Relaxed structures: P-3m1 Sc2C(0001) on Fm-3m CaS(100)

5 cells of Sc2C(0001) on 3 of CaS(100), with [1-100] along [001]; the film is strained by +2.7% and −1.2% in the plane and +0.2% along its normal. The learned potential PET-MAD placed the film on the substrate, for up to three pairs of terminations. DFT then relaxed up to 6 Å on each side of the interface, with the rest of the substrate held and the rest of the film rigid, and the same atoms of each slab alone.

The interface (15 C, 21 Ca, 21 S and 30 Sc atoms), relaxed in r2SCAN+rVV10:
87
Lattice="4.0193 4.0193 0 -8.0386 4.0193 0 0 0 46.08" pbc="T T F"
S -2.006 2.008 6.54
S -6.026 6.027 6.54
S -2.007 6.027 6.54
Ca -4.016 4.017 6.622
Ca 0.003 4.017 6.622
Ca -4.016 8.036 6.622
S 0 -0.001 9.415
Ca -2.007 2.009 9.38
S -4.019 4.019 9.415
S 0.001 4.019 9.415
Ca -6.027 6.028 9.38
Ca -2.007 6.028 9.38
Ca 0 0 12.238
S -2.01 2.01 12.238
S 2.01 2.01 12.238
Ca -4.019 4.019 12.238
Ca 0 4.019 12.238
S -2.01 6.029 12.238
S 0 0 15.08
Ca -2.01 2.01 15.08
Ca 2.01 2.01 15.08
S -4.019 4.019 15.08
S 0 4.019 15.08
Ca -2.01 6.029 15.08
Ca 0 0 17.922
S -2.01 2.01 17.922
S 2.01 2.01 17.922
Ca -4.019 4.019 17.922
Ca 0 4.019 17.922
S -2.01 6.029 17.922
Ca 2.006 2.006 20.707
S -4.025 4.026 20.748
S 0.009 4.015 20.748
Ca -2.007 2.012 20.753
Ca -2.006 6.028 20.751
S -4.022 8.033 20.758
Ca -4.006 3.985 23.451
Ca -0.028 4.027 23.453
Ca 4.01 4.013 23.452
S -1.991 1.966 23.792
S -2.052 6.052 23.814
S -5.99 6.058 24.067
Sc -4.708 2.408 26.345
Sc -1.56 3.275 26.346
Sc 1.726 4.102 26.32
Sc -3.881 5.7 26.321
Sc -7.036 4.968 26.403
C -4.434 7.571 27.436
C -2.82 1.926 27.533
C 0.379 2.748 27.509
C -5.237 4.346 27.507
C -2.045 5.168 27.53
Sc -0.949 1.397 28.762
Sc -3.386 3.808 28.771
Sc -0.161 4.597 28.769
Sc -5.757 6.246 28.765
Sc -2.568 7.037 28.763
Sc -2.772 1.99 31.757
Sc 0.444 2.794 31.757
Sc -5.183 4.402 31.757
Sc -1.968 5.205 31.757
Sc -4.379 7.617 31.757
C -0.897 1.449 32.988
C -3.309 3.861 32.988
C -0.094 4.665 32.988
C -5.721 6.272 32.988
C -2.505 7.076 32.988
Sc -4.654 2.518 34.217
Sc -1.438 3.322 34.217
Sc 1.777 4.126 34.217
Sc -7.065 4.93 34.217
Sc -3.85 5.734 34.217
Sc -2.804 1.926 37.229
Sc 0.411 2.73 37.229
Sc -5.216 4.338 37.229
Sc -2 5.142 37.229
Sc -4.412 7.553 37.229
C -0.93 1.387 38.496
C -3.341 3.799 38.496
C -0.126 4.602 38.496
C -5.753 6.21 38.496
C -2.537 7.014 38.496
Sc -4.686 2.455 39.647
Sc -1.471 3.258 39.647
Sc 1.744 4.062 39.647
Sc -7.098 4.866 39.647
Sc -3.883 5.67 39.647

The strained slab of P-3m1 Sc2C(0001) alone (15 C and 30 Sc atoms), relaxed in r2SCAN+rVV10:
45
Lattice="4.0193 4.0193 0 -8.0386 4.0193 0 0 0 26.88" pbc="T T F"
Sc -4.622 2.567 6.794
Sc -1.406 3.37 6.794
Sc 1.809 4.174 6.794
Sc -7.033 4.978 6.794
Sc -3.818 5.782 6.794
C -2.755 2.021 7.872
C 0.461 2.825 7.872
C -5.166 4.433 7.872
C -1.951 5.237 7.872
C -4.362 7.648 7.872
Sc -0.87 1.491 9.204
Sc -3.282 3.903 9.204
Sc -0.066 4.706 9.204
Sc -5.693 6.314 9.203
Sc -2.478 7.118 9.204
Sc -2.598 2.166 12.176
Sc 0.618 2.97 12.176
Sc -5.01 4.577 12.176
Sc -1.794 5.381 12.176
Sc -4.206 7.793 12.176
C -0.724 1.625 13.406
C -6.351 3.233 13.406
C -3.135 4.037 13.406
C 0.08 4.84 13.406
C -5.547 6.448 13.406
Sc -4.48 2.694 14.635
Sc -1.264 3.498 14.635
Sc 1.951 4.302 14.635
Sc -6.891 5.105 14.635
Sc -3.676 5.909 14.635
Sc -2.63 2.102 17.647
Sc 0.585 2.906 17.647
Sc -5.042 4.514 17.647
Sc -1.827 5.318 17.647
Sc -4.238 7.729 17.647
C -0.756 1.563 18.915
C -3.168 3.974 18.915
C 0.048 4.778 18.915
C -5.579 6.386 18.915
C -2.364 7.19 18.915
Sc -4.513 2.63 20.065
Sc -1.297 3.434 20.065
Sc 1.918 4.238 20.065
Sc -6.924 5.042 20.065
Sc -3.709 5.846 20.065
